Relaxed crystal structures

TlWSbO6 (Ima2), relaxed in r2SCAN+rVV10:
{"group": "Ima2", "cell": {"a": 7.179, "b": 10.118, "c": 7.455}, "sites": [["Tl", "4b", 0.25, 0.1459, 0], ["W", "4b", 0.25, 0.7383, 0.1895], ["Sb", "4a", 0, 0, 0.4084], ["O", "4b", 0.25, 0.0774, 0.401], ["O", "4b", 0.25, 0.6838, 0.4148], ["O", "8c", 0.0636, 0.6287, 0.719], ["O", "8c", 0.0629, 0.6275, 0.0977]]}
